Relaxed structures: FrCuAs

Films of FrCuAs with (010) faces were cut to different thicknesses. Each has the bulk's composition, and bare surfaces. Indices refer to the conventional cell of the ordered crystal (C2/m). The in-plane lattice was held at the bulk's, and all atoms relaxed.

The (010) surface of FrCuAs (C2/m), 4.1 Å film, relaxed in r2SCAN:
12
Lattice="13.8043 -0.0062 0 -1.1952 6.7829 0 0 0 15.0721" pbc="T T F"
Fr 8.217 2.192 6.062
Fr 4.392 4.585 6.062
Cu 2.954 1.167 6.394
Cu 9.655 5.61 6.394
As 4.905 1.028 7.527
As 1.399 2.36 7.545
As 11.21 4.416 7.545
As 7.704 5.749 7.527
Cu 3.351 2.221 8.678
Cu 9.258 4.555 8.678
Fr 11.892 1.19 9.01
Fr 0.717 5.586 9.01

The (010) surface of FrCuAs (C2/m), 4.1 Å film, relaxed in PBEsol:
12
Lattice="13.4973 -0.0005 0 -1.1659 6.6348 0 0 0 15.0721" pbc="T T F"
Fr 8.098 2.149 6.039
Fr 4.233 4.486 6.039
Cu 2.897 1.129 6.429
Cu 9.434 5.505 6.429
As 4.891 1.042 7.516
As 7.441 5.592 7.516
As 1.275 2.275 7.556
As 11.056 4.359 7.556
Cu 3.268 2.188 8.643
Cu 9.063 4.446 8.643
Fr 11.565 1.168 9.033
Fr 0.767 5.466 9.033

The (010) surface of FrCuAs (C2/m), 6.2 Å film, relaxed in r2SCAN:
18
Lattice="13.8043 -0.0062 0 -1.1952 6.7829 0 0 0 17.1443" pbc="T T F"
Fr 8.67 1.919 5.919
Fr 3.939 4.858 5.919
As 2.314 1.536 6.417
As 10.295 5.24 6.417
Cu 4.342 1.142 7.383
Cu 8.267 5.635 7.383
As 6.373 1.115 8.572
Fr 12.383 1.54 8.572
Cu 2.429 2.198 8.572
Cu 10.18 4.579 8.572
Fr 0.226 5.237 8.572
As 6.236 5.662 8.572
Cu 4.342 1.142 9.761
Cu 8.267 5.635 9.761
As 2.314 1.536 10.727
As 10.295 5.24 10.727
Fr 8.67 1.919 11.225
Fr 3.939 4.858 11.225

The (010) surface of FrCuAs (C2/m), 6.2 Å film, relaxed in PBEsol:
18
Lattice="13.4973 -0.0005 0 -1.1659 6.6348 0 0 0 17.1443" pbc="T T F"
Fr 8.541 1.873 5.954
Fr 3.791 4.761 5.954
As 2.224 1.525 6.372
As 10.108 5.11 6.372
Cu 4.23 1.143 7.387
Cu 8.101 5.491 7.387
As 6.259 1.124 8.572
Fr 12.087 1.514 8.572
Cu 2.28 2.078 8.572
Cu 10.051 4.556 8.572
Fr 0.244 5.121 8.572
As 6.072 5.51 8.572
Cu 4.23 1.143 9.757
Cu 8.101 5.491 9.757
As 2.224 1.525 10.772
As 10.108 5.11 10.772
Fr 8.541 1.873 11.19
Fr 3.791 4.761 11.19
